Relaxed structures from a DFT study of Au on Si's site at the 30° Shockley partial in Si (Fd-3m)

They can include metastable forms and reference structures, such as a clean host or a free molecule. Learned potentials proposed many of the starting structures, and made any amorphous part.

The defect in the dipole's cell (AuSi575, charge +1), relaxed in r2SCAN:
576
Lattice="20.5541 -18.8822 0.9265 19.5229 18.8822 -0.7957 0 0 15.3992" pbc="T T T"
Si 11.983 6.649 -0.263
Si 11.992 9.03 -0.307
Si 27.569 9.823 -0.277
Si 25.386 6.666 -0.189
Si 25.365 9.017 -0.194
Si 14.233 9.807 -0.196
Si 14.258 12.174 -0.174
Si 16.552 3.531 -0.082
Si 23.228 3.528 -0.075
Si 16.5 5.888 -0.148
Si 23.175 5.881 -0.13
Si 18.726 6.667 -0.123
Si 18.707 9.023 -0.138
Si 20.93 9.806 -0.138
Si 20.939 12.163 -0.109
Si 23.158 12.948 -0.138
Si 16.499 12.952 -0.115
Si 23.192 15.305 -0.071
Si 21.021 2.738 -0.045
Si 16.558 15.311 -0.042
Si 18.799 16.105 -0.021
Si 12.38 -0.41 0.143
Si 18.922 -0.4 0.085
Si 14.553 0.39 0.072
Si 21.13 0.385 0.065
Si 19.051 -2.753 0.187
Si 12.423 -2.778 0.267
Si 25.735 -2.78 0.293
Si 28.085 -6.676 0.432
Si 10.289 -6.034 0.43
Si 10.284 -3.725 0.434
Si 8.049 -6.726 0.548
Si 30.352 -3.503 0.542
Si 30.326 -5.884 0.553
Si 5.876 -2.773 0.666
Si 32.609 -2.732 0.849
Si 5.95 -0.392 0.844
Si 3.785 0.409 0.934
Si 39.534 -0.408 1.053
Si 37.337 0.397 1.1
Si 4.061 2.763 1.159
Si 6.33 3.528 1.244
Si 32.804 -0.385 1.265
Si 6.374 5.891 1.324
Si 33.107 3.603 1.413
Si 33.131 5.942 1.464
Si 8.624 6.641 1.527
Si 30.902 2.854 1.618
Si 28.704 6.7 1.58
Si 28.69 9.044 1.613
Si 10.878 9.822 1.601
Si 9.185 -0.623 1.718
Si 10.95 2.694 1.684
Si 26.561 3.494 1.745
Si 13.136 5.88 1.688
Si 26.515 5.864 1.707
Si 15.358 9.028 1.742
Si 24.254 9.799 1.739
Si 24.351 2.732 1.846
Si 13.174 3.516 1.768
Si 19.843 5.88 1.81
Si 15.368 6.666 1.763
Si 22.06 6.664 1.795
Si 22.038 9.017 1.783
Si 17.589 9.808 1.784
Si 24.254 12.148 1.768
Si 17.607 12.168 1.812
Si 19.836 12.952 1.826
Si 17.68 2.743 1.867
Si 19.898 3.525 1.869
Si 19.886 15.31 1.897
Si 22.111 16.107 1.878
Si 15.599 -0.399 2.045
Si 22.246 -0.412 2
Si 28.815 -0.419 1.978
Si 11.247 0.367 2.04
Si 17.805 0.391 2.008
Si 24.439 0.381 1.988
Si 17.955 -16.118 2.081
Si 20.182 -15.321 2.068
Si 20.235 -12.965 2.146
Si 20.171 -3.542 2.124
Si 15.727 -2.754 2.132
Si 22.387 -2.763 2.137
Si 15.819 -12.16 2.194
Si 22.466 -12.183 2.167
Si 15.819 -9.811 2.224
Si 22.482 -9.824 2.201
Si 18.035 -9.029 2.191
Si 18.012 -6.676 2.182
Si 24.702 -6.689 2.238
Si 13.571 -5.907 2.24
Si 20.229 -5.896 2.178
Si 13.528 -3.553 2.193
Si 11.387 -9.07 2.336
Si 24.715 -9.049 2.254
Si 26.934 -5.907 2.327
Si 26.895 -3.546 2.254
Si 9.169 -2.884 2.326
Si 30.872 0.599 2.251
Si 29.2 -9.86 2.418
Si 11.375 -6.73 2.364
Si 29.123 -2.736 2.367
Si 31.459 -6.683 2.502
Si 6.942 -5.955 2.491
Si 6.96 -3.616 2.541
Si 33.704 -5.915 2.673
Si 7.252 0.365 2.696
Si 33.755 -3.55 2.751
Si 36.017 -2.777 2.82
Si 2.712 -0.406 2.849
Si 0.52 0.399 2.897
Si 36.282 -0.421 3.025
Si 34.116 0.382 3.108
Si 7.475 2.705 3.153
Si 34.197 2.761 3.287
Si 32.027 6.717 3.407
Si 9.746 3.43 3.541
Si 29.791 3.712 3.506
Si 9.752 5.821 3.486
Si 29.789 6.021 3.52
Si 11.988 6.643 3.59
Si 25.398 6.659 3.643
Si 11.995 9.022 3.553
Si 25.373 9.015 3.645
Si 27.583 9.809 3.564
Si 14.318 2.738 3.735
Si 27.655 2.757 3.689
Si 16.495 5.883 3.705
Si 23.184 5.88 3.715
Si 18.722 6.665 3.728
Si 18.706 9.023 3.712
Si 14.233 9.808 3.658
Si 20.93 9.807 3.711
Si 14.257 12.176 3.684
Si 20.944 12.165 3.739
Si 16.497 12.951 3.742
Si 23.165 12.953 3.708
Si 21.027 2.739 3.801
Si 16.545 3.525 3.772
Si 23.236 3.527 3.77
Si 16.552 15.31 3.819
Si 23.213 15.311 3.774
Si 18.79 16.105 3.837
Si 18.946 -0.398 3.931
Si 25.519 -0.411 3.938
Si 21.144 0.387 3.918
Si 27.688 0.392 3.857
Si 21.271 -16.116 3.987
Si 16.88 -15.314 4.03
Si 23.514 -15.323 4.017
Si 19.055 -2.752 4.039
Si 14.445 0.388 3.956
Si 16.916 -12.958 4.101
Si 23.573 -12.964 4.095
Si 19.135 -12.173 4.08
Si 19.143 -9.816 4.113
Si 21.367 -9.036 4.122
Si 21.347 -6.68 4.112
Si 16.902 -5.892 4.108
Si 23.572 -5.904 4.146
Si 16.847 -3.54 4.058
Si 23.52 -3.549 4.084
Si 12.417 -2.774 4.124
Si 25.739 -2.757 4.136
Si 12.23 -0.427 4.05
Si 25.816 -12.192 4.166
Si 12.509 -9.833 4.233
Si 25.841 -9.825 4.193
Si 14.713 -9.028 4.158
Si 14.692 -6.679 4.154
Si 28.082 -9.048 4.315
Si 28.092 -6.669 4.275
Si 10.246 -5.915 4.285
Si 10.226 -3.553 4.297
Si 30.35 -3.469 4.335
Si 8.046 -6.725 4.395
Si 30.331 -5.855 4.38
Si 5.916 -2.791 4.508
Si 6.126 -0.429 4.634
Si 32.634 -2.74 4.666
Si 3.915 0.391 4.74
Si 30.934 0.61 4.707
Si 39.497 -0.409 4.943
Si 32.987 -0.405 5.007
Si 37.308 0.398 5
Si 4.08 2.755 4.999
Si 6.344 3.518 5.078
Si 33.135 3.618 5.229
Si 6.383 5.886 5.165
Si 30.936 2.869 5.336
Si 33.142 5.955 5.307
Si 8.629 6.643 5.372
Si 10.873 9.84 5.448
Si 13.126 5.87 5.546
Si 28.694 6.736 5.475
Si 28.688 9.069 5.486
Si 10.922 2.68 5.55
Si 13.158 3.502 5.625
Si 26.538 3.555 5.606
Si 26.501 5.906 5.572
Si 15.362 6.659 5.615
Si 22.064 6.662 5.641
Si 15.356 9.022 5.593
Si 22.039 9.015 5.63
Si 17.589 9.804 5.635
Si 24.254 9.797 5.58
Si 24.25 12.146 5.617
Si 28.994 -0.364 5.685
Si 17.688 2.745 5.714
Si 24.346 2.745 5.704
Si 19.904 3.527 5.717
Si 19.847 5.881 5.658
Si 17.61 12.164 5.663
Si 19.84 12.951 5.674
Si 19.894 15.309 5.742
Si 22.121 16.106 5.721
Si 17.836 0.394 5.843
Si 24.434 0.392 5.85
Si 17.955 -16.115 5.94
Si 20.182 -15.317 5.927
Si 15.637 -0.398 5.858
Si 22.243 -0.405 5.867
Si 20.236 -12.959 5.998
Si 15.828 -12.151 6.039
Si 22.466 -12.173 6.02
Si 18.04 -9.023 6.043
Si 18.015 -6.671 6.036
Si 20.232 -5.891 6.03
Si 13.536 -3.552 6.043
Si 20.176 -3.537 5.977
Si 15.735 -2.752 5.977
Si 22.392 -2.756 5.989
Si 11.091 0.349 5.99
Si 15.825 -9.802 6.074
Si 22.487 -9.814 6.051
Si 24.72 -9.035 6.104
Si 24.715 -6.672 6.085
Si 13.578 -5.905 6.083
Si 26.921 -3.514 6.09
Si 11.39 -9.062 6.162
Si 11.381 -6.726 6.166
Si 26.95 -5.882 6.168
Si 29.155 -2.69 6.17
Si 29.201 -9.856 6.266
Si 31.447 -6.66 6.345
Si 6.937 -5.959 6.344
Si 9.143 -2.873 6.302
Si 6.942 -3.622 6.419
Si 33.694 -5.903 6.527
Si 33.736 -3.536 6.607
Si 7.088 0.394 6.649
Si 35.998 -2.768 6.675
Si 2.771 -0.406 6.654
Si 0.576 0.399 6.717
Si 36.175 -0.403 6.91
Si 9.14 -0.62 6.959
Si 33.981 0.426 6.995
Si 7.446 2.724 7.023
Si 34.166 2.789 7.138
Si 29.846 3.584 7.318
Si 9.744 5.831 7.34
Si 32.034 6.729 7.252
Si 9.731 3.442 7.398
Si 29.829 5.935 7.353
Si 11.981 6.654 7.442
Si 11.988 9.039 7.402
Si 27.568 9.831 7.419
Si 27.665 2.782 7.516
Si 25.379 6.69 7.497
Si 25.361 9.034 7.498
Si 14.231 9.81 7.506
Si 14.255 12.177 7.529
Si 27.836 0.435 7.586
Si 14.333 2.737 7.581
Si 16.553 3.532 7.62
Si 23.231 3.53 7.625
Si 16.502 5.888 7.554
Si 23.177 5.884 7.57
Si 18.728 6.667 7.578
Si 18.709 9.024 7.563
Si 20.932 9.805 7.562
Si 20.94 12.162 7.592
Si 23.16 12.945 7.561
Si 16.498 12.953 7.588
Si 23.193 15.303 7.63
Si 25.638 -0.392 7.739
Si 21.025 2.741 7.656
Si 16.556 15.312 7.66
Si 18.799 16.106 7.682
Si 21.287 -16.115 7.832
Si 12.38 -0.409 7.844
Si 18.935 -0.396 7.8
Si 14.552 0.39 7.776
Si 21.148 0.389 7.787
Si 16.867 -15.311 7.882
Si 23.528 -15.323 7.859
Si 23.58 -12.964 7.94
Si 19.135 -12.17 7.931
Si 16.847 -3.532 7.912
Si 23.54 -3.533 7.931
Si 19.058 -2.748 7.892
Si 16.914 -12.954 7.951
Si 25.823 -12.193 8.01
Si 19.149 -9.812 7.963
Si 25.845 -9.823 8.039
Si 14.712 -9.026 8.008
Si 21.373 -9.029 7.973
Si 14.687 -6.676 8.007
Si 21.359 -6.672 7.96
Si 16.899 -5.886 7.96
Si 23.586 -5.891 7.994
Si 12.423 -2.777 7.967
Si 25.765 -2.741 7.976
Si 12.498 -9.809 8.083
Si 28.09 -6.657 8.122
Si 10.29 -6.031 8.129
Si 10.284 -3.723 8.133
Si 28.083 -9.039 8.162
Si 8.049 -6.721 8.246
Si 30.321 -5.826 8.228
Si 30.328 -3.433 8.18
Si 5.877 -2.774 8.366
Si 32.605 -2.718 8.525
Si 5.949 -0.393 8.546
Si 3.784 0.41 8.637
Si 39.543 -0.408 8.766
Si 37.348 0.398 8.815
Si 32.862 -0.373 8.912
Si 4.061 2.764 8.861
Si 6.33 3.531 8.945
Si 6.375 5.896 9.023
Si 33.127 3.629 9.099
Si 33.144 5.965 9.158
Si 8.625 6.65 9.227
Si 30.91 2.929 9.273
Si 28.705 6.735 9.283
Si 28.692 9.07 9.316
Si 10.867 9.858 9.302
Si 9.183 -0.624 9.416
Si 10.949 2.695 9.384
Si 26.539 3.592 9.423
Si 13.136 5.881 9.388
Si 26.504 5.933 9.407
Si 15.357 9.03 9.442
Si 24.256 9.798 9.442
Si 13.173 3.517 9.468
Si 19.846 5.881 9.511
Si 15.368 6.668 9.463
Si 22.063 6.664 9.496
Si 22.04 9.017 9.483
Si 17.59 9.809 9.485
Si 24.255 12.147 9.47
Si 17.606 12.169 9.514
Si 19.836 12.952 9.526
Si 28.857 -0.341 9.559
Si 17.684 2.744 9.567
Si 24.362 2.75 9.551
Si 19.901 3.526 9.571
Si 19.885 15.31 9.599
Si 22.111 16.105 9.579
Si 15.601 -0.398 9.748
Si 22.322 -0.394 9.71
Si 11.244 0.368 9.74
Si 17.808 0.392 9.713
Si 24.549 0.401 9.682
Si 17.964 -16.115 9.78
Si 20.19 -15.318 9.77
Si 20.24 -12.96 9.846
Si 20.194 -3.527 9.826
Si 15.729 -2.751 9.833
Si 22.418 -2.746 9.84
Si 30.925 0.659 9.766
Si 22.47 -12.175 9.868
Si 15.831 -12.146 9.891
Si 15.829 -9.798 9.923
Si 22.489 -9.815 9.9
Si 18.045 -9.018 9.89
Si 18.024 -6.665 9.882
Si 24.716 -6.671 9.935
Si 13.574 -5.901 9.94
Si 20.243 -5.883 9.878
Si 13.53 -3.548 9.893
Si 26.918 -3.513 9.943
Si 11.392 -9.057 10.037
Si 24.722 -9.035 9.953
Si 26.947 -5.879 10.02
Si 9.169 -2.884 10.025
Si 29.131 -2.662 10.035
Si 29.199 -9.848 10.116
Si 11.378 -6.72 10.065
Si 31.438 -6.63 10.196
Si 6.943 -5.957 10.193
Si 6.96 -3.618 10.242
Si 33.694 -5.901 10.371
Si 33.737 -3.538 10.442
Si 7.253 0.365 10.395
Si 36.005 -2.774 10.519
Si 2.713 -0.408 10.555
Si 0.521 0.399 10.607
Si 36.27 -0.42 10.735
Si 34.091 0.387 10.81
Si 7.476 2.706 10.852
Si 34.195 2.765 10.976
Si 32.042 6.734 11.104
Si 9.746 3.433 11.24
Si 29.813 3.757 11.187
Si 9.752 5.825 11.184
Si 29.804 6.058 11.218
Si 11.99 9.035 11.244
Si 27.654 2.878 11.347
Si 11.986 6.651 11.286
Si 27.584 9.811 11.274
Si 14.319 2.737 11.433
Si 16.496 5.884 11.403
Si 23.186 5.883 11.418
Si 18.722 6.665 11.428
Si 25.398 6.67 11.361
Si 18.707 9.023 11.411
Si 25.372 9.022 11.357
Si 14.23 9.815 11.355
Si 20.931 9.806 11.412
Si 14.25 12.184 11.381
Si 20.945 12.164 11.439
Si 23.167 12.95 11.411
Si 16.492 12.954 11.442
Si 27.827 0.559 11.452
Si 21.033 2.742 11.503
Si 16.545 3.526 11.471
Si 23.24 3.529 11.473
Si 16.542 15.315 11.519
Si 23.214 15.308 11.475
Si 18.783 16.105 11.536
Si 18.965 -0.395 11.626
Si 21.172 0.39 11.609
Si 21.272 -16.115 11.69
Si 16.881 -15.313 11.725
Si 23.515 -15.321 11.719
Si 19.063 -2.748 11.736
Si 12.227 -0.427 11.749
Si 25.661 -0.372 11.673
Si 14.441 0.387 11.654
Si 16.918 -12.956 11.799
Si 23.575 -12.961 11.795
Si 19.138 -12.168 11.779
Si 19.149 -9.81 11.813
Si 21.375 -9.026 11.822
Si 21.362 -6.666 11.811
Si 16.908 -5.887 11.807
Si 23.592 -5.884 11.846
Si 16.853 -3.535 11.757
Si 23.559 -3.522 11.789
Si 12.416 -2.773 11.824
Si 25.795 -2.729 11.847
Si 25.817 -12.186 11.865
Si 12.517 -9.819 11.933
Si 25.843 -9.818 11.892
Si 14.721 -9.02 11.858
Si 14.698 -6.672 11.853
Si 28.083 -9.036 12.014
Si 28.09 -6.652 11.974
Si 10.246 -5.914 11.987
Si 10.225 -3.552 11.998
Si 8.047 -6.724 12.1
Si 30.31 -5.8 12.094
Si 30.321 -3.371 12.063
Si 5.917 -2.793 12.209
Si 30.882 0.615 12.164
Si 6.129 -0.43 12.334
Si 32.625 -2.735 12.371
Si 3.92 0.391 12.441
Si 39.482 -0.408 12.648
Si 32.92 -0.404 12.698
Si 37.285 0.398 12.712
Si 4.08 2.755 12.699
Si 6.344 3.519 12.777
Si 33.122 3.597 12.918
Si 6.383 5.887 12.864
Si 30.918 2.825 13.005
Si 33.134 5.941 13.006
Si 8.629 6.645 13.071
Si 10.871 9.844 13.142
Si 10.922 2.681 13.248
Si 13.126 5.87 13.24
Si 28.702 6.718 13.188
Si 28.691 9.057 13.193
Si 13.158 3.502 13.321
Si 26.55 3.532 13.324
Si 26.508 5.891 13.285
Si 15.361 6.66 13.312
Si 22.064 6.663 13.342
Si 15.355 9.024 13.289
Si 22.039 9.015 13.331
Si 17.589 9.804 13.333
Si 24.254 9.795 13.291
Si 24.25 12.145 13.323
Au 29.007 -0.35 13.389
Si 17.687 2.745 13.412
Si 24.349 2.745 13.408
Si 19.903 3.527 13.416
Si 19.847 5.881 13.358
Si 17.61 12.164 13.359
Si 19.839 12.951 13.372
Si 19.892 15.309 13.44
Si 22.12 16.107 13.418
Si 17.833 0.393 13.53
Si 24.471 0.393 13.546
Si 17.946 -16.115 13.642
Si 20.177 -15.318 13.627
Si 15.635 -0.399 13.551
Si 22.267 -0.404 13.558
Si 20.234 -12.96 13.698
Si 15.822 -12.16 13.738
Si 22.464 -12.173 13.719
Si 18.038 -9.027 13.742
Si 18.015 -6.673 13.735
Si 20.233 -5.892 13.728
Si 13.535 -3.554 13.741
Si 20.18 -3.537 13.673
Si 15.733 -2.753 13.674
Si 22.398 -2.756 13.686
Si 11.09 0.349 13.69
Si 15.822 -9.809 13.773
Si 22.487 -9.814 13.751
Si 24.721 -9.035 13.805
Si 24.716 -6.67 13.788
Si 13.577 -5.907 13.783
Si 26.942 -3.51 13.818
Si 11.39 -9.067 13.864
Si 11.38 -6.73 13.867
Si 26.953 -5.885 13.878
Si 29.2 -9.853 13.963
Si 31.441 -6.649 14.039
Si 6.937 -5.959 14.047
Si 9.143 -2.873 14.003
Si 29.182 -2.699 14.022
Si 6.943 -3.622 14.12
Si 33.689 -5.901 14.229
Si 33.729 -3.534 14.312
Si 7.09 0.394 14.348
Si 35.987 -2.766 14.378
Si 2.771 -0.406 14.35
Si 0.576 0.398 14.413
Si 36.118 -0.398 14.61
Si 9.141 -0.62 14.661
Si 33.893 0.424 14.712
Si 7.447 2.724 14.722
Si 34.141 2.781 14.843
Si 29.849 3.491 15.032
Si 9.745 5.83 15.037
Si 32.024 6.7 14.954
Si 9.731 3.441 15.096
Si 29.829 5.869 15.057
Si 27.676 2.657 15.203
Si 14.332 2.737 15.279
Si 27.77 0.267 15.391
Si 21.284 -16.117 15.531
Si 25.56 -0.436 15.487
Si 16.848 -15.321 15.583
Si 23.525 -15.325 15.557
Si 23.577 -12.966 15.638
Si 19.127 -12.178 15.631
Si 23.514 -3.559 15.633
Si 16.841 -3.538 15.608
Si 16.904 -12.963 15.652
Si 25.82 -12.198 15.71
Si 19.141 -9.821 15.663
Si 25.841 -9.83 15.74
Si 14.704 -9.039 15.708
Si 21.365 -9.04 15.672
Si 14.681 -6.687 15.705
Si 21.346 -6.685 15.66
Si 16.893 -5.894 15.658
Si 23.571 -5.911 15.696
Si 12.491 -9.83 15.783
Si 28.08 -9.055 15.865
